Relaxed point defects in Y2SiAl (P21/m)

Each is one defect in a periodic cell, named by the atoms that it adds and removes. Nearby atoms may have rearranged, and its site needn't be the most stable one. Unless it was free, the lattice is the bulk crystal's, which may come from another functional.

One Y vacancy (Al12Si12Y23, net moment 1.7 μB), relaxed in r2SCAN:
47
Lattice="-3.1834 -3.9782 -8.0976 11.7052 0 0.0839 -8.5218 -7.9563 8.0138" pbc="T T T"
Si 1.257 -4.975 -6.368
Si 7.095 -4.941 -6.299
Al -0.23 -3.007 -5.765
Al 5.638 -2.981 -5.721
Y 2.745 -6.975 -4.672
Y 2.715 -2.983 -4.65
Y -3.117 -6.929 -4.616
Y 8.558 -2.993 -4.612
Y -0.033 -4.961 -3.406
Y 5.811 -4.991 -3.395
Al -2.987 -8.953 -2.313
Al 2.862 -8.951 -2.289
Al 2.907 -4.998 -2.309
Al -2.961 -4.914 -2.266
Si 1.511 -2.988 -1.761
Si -4.428 -6.943 -1.728
Si 1.405 -6.949 -1.698
Si 7.183 -2.986 -1.681
Y -7.321 -10.935 -0.58
Y -1.476 -10.894 -0.537
Y -1.474 -7.008 -0.535
Y 4.389 -6.972 -0.499
Y 4.387 -2.985 -0.508
Y 1.463 -8.952 0.541
Y -4.4 -8.949 0.509
Y -4.357 -4.957 0.503
Y 1.421 -4.934 0.51
Y 1.416 -1.036 0.495
Y 7.346 -1.013 0.581
Si -7.284 -8.952 1.655
Si -1.414 -8.951 1.712
Si -1.401 -5.01 1.729
Si 4.43 -4.973 1.728
Al -2.872 -6.958 2.299
Al 2.957 -6.951 2.321
Al -2.801 -2.993 2.251
Al 2.955 -2.976 2.315
Y -5.808 -6.954 3.366
Y 0.069 -6.985 3.451
Y -8.57 -8.972 4.599
Y -2.725 -8.941 4.642
Y -2.718 -4.966 4.626
Y 3.125 -4.969 4.672
Al -5.626 -8.93 5.711
Al 0.217 -9.002 5.822
Si -7.124 -6.975 6.314
Si -1.254 -6.977 6.363

One Al vacancy (Al11Si12Y24, net moment 1.3 μB), relaxed in r2SCAN:
47
Lattice="-3.1834 -3.9782 -8.0976 11.7052 0 0.0839 -8.5218 -7.9563 8.0138" pbc="T T T"
Si 1.268 -5.019 -6.352
Si 7.108 -4.977 -6.309
Al 5.631 -2.982 -5.715
Y -3.129 -6.967 -4.672
Y 2.666 -2.975 -4.692
Y 2.722 -6.969 -4.632
Y 8.537 -2.982 -4.581
Y -0.07 -5.002 -3.479
Y 5.784 -4.974 -3.383
Al -2.984 -8.96 -2.317
Al 2.875 -8.963 -2.263
Al -2.974 -4.974 -2.34
Al 2.86 -4.958 -2.296
Si -4.445 -6.961 -1.74
Si 1.406 -6.963 -1.691
Si 1.362 -2.977 -1.744
Si 7.261 -2.984 -1.665
Y -1.465 -2.974 -0.558
Y -7.33 -10.951 -0.498
Y -1.455 -10.944 -0.525
Y -1.464 -6.969 -0.544
Y 4.383 -6.955 -0.495
Y 4.382 -2.979 -0.5
Y -4.402 -8.946 0.509
Y -4.373 -4.971 0.494
Y 1.451 -4.964 0.53
Y 1.492 -8.931 0.602
Y 1.486 -1.025 0.585
Y 7.309 -1 0.593
Si -7.26 -8.904 1.655
Si -1.414 -8.948 1.707
Si -1.411 -4.971 1.69
Si 4.442 -4.973 1.742
Al -2.878 -6.959 2.287
Al 2.989 -6.922 2.325
Al -2.876 -2.988 2.286
Al 2.988 -3.022 2.319
Y -5.799 -6.964 3.385
Y 0.05 -6.958 3.424
Y -8.59 -8.908 4.553
Y -2.74 -8.944 4.639
Y -2.731 -4.977 4.642
Y 3.127 -4.978 4.697
Al -5.655 -8.951 5.733
Al 0.202 -8.94 5.766
Si -7.113 -6.967 6.381
Si -1.283 -6.963 6.371

One Si vacancy (Al12Si11Y24, net moment 0.6 μB), relaxed in r2SCAN:
47
Lattice="-3.1834 -3.9782 -8.0976 11.7052 0 0.0839 -8.5218 -7.9563 8.0138" pbc="T T T"
Si 1.254 -4.971 -6.351
Si 7.119 -4.973 -6.319
Al -0.201 -2.98 -5.768
Al 5.657 -2.979 -5.701
Y -3.137 -6.947 -4.664
Y 2.728 -6.958 -4.638
Y 2.732 -2.99 -4.627
Y 8.594 -2.983 -4.621
Y -0.069 -4.971 -3.415
Y 5.781 -5.006 -3.402
Al -2.987 -8.952 -2.324
Al 2.88 -8.948 -2.283
Al -2.993 -4.959 -2.326
Al 2.869 -4.979 -2.279
Si -4.453 -6.957 -1.738
Si 1.403 -6.966 -1.696
Si 1.41 -2.985 -1.688
Y -7.321 -10.955 -0.584
Y -1.482 -6.945 -0.551
Y -1.478 -10.958 -0.546
Y 4.384 -6.947 -0.499
Y -1.436 -2.982 -0.536
Y 4.324 -2.988 -0.473
Y -4.389 -8.952 0.506
Y 1.46 -8.951 0.543
Y -4.395 -4.994 0.507
Y 1.457 -4.979 0.555
Y 1.459 -0.99 0.551
Y 7.32 -0.97 0.601
Si -7.254 -8.951 1.654
Si -1.415 -8.947 1.672
Si -1.398 -4.977 1.715
Si 4.432 -4.976 1.746
Al -2.877 -6.961 2.282
Al 2.976 -6.969 2.333
Al -2.885 -2.99 2.252
Al 2.967 -2.983 2.338
Y -5.798 -6.962 3.384
Y 0.051 -6.978 3.436
Y -8.587 -8.951 4.599
Y -2.737 -8.922 4.626
Y -2.731 -4.971 4.627
Y 3.126 -4.978 4.678
Al -5.651 -8.951 5.736
Al 0.196 -8.961 5.769
Si -7.114 -6.959 6.318
Si -1.27 -6.967 6.362
